Relaxed surfaces of Na2PdH2 (I4/mmm)

Miller indices refer to the conventional cell with roughly a = 3.5 Å, c = 11.2 Å. A slab's termination, or an adsorbate's site, needn't be the most stable one. Unless it was free, the lattice is the bulk crystal's, which may come from another functional.

A (001) slab (6 H, 6 Na and 3 Pd atoms), relaxed in r2SCAN+rVV10:
15
Lattice="3.5128 0 0 0 3.5128 0 0 0 29.4056" pbc="T T F"
H 0 0 7.403
Na 1.756 1.756 7.549
Pd 0 0 9.092
Na 1.756 1.756 10.68
H 0 0 10.78
H 1.756 1.756 13.018
Na 0 0 13.13
Pd 1.756 1.756 14.703
Na 0 0 16.276
H 1.756 1.756 16.388
H 0 0 18.626
Na 1.756 1.756 18.726
Pd 0 0 20.314
Na 1.756 1.756 21.857
H 0 0 22.003
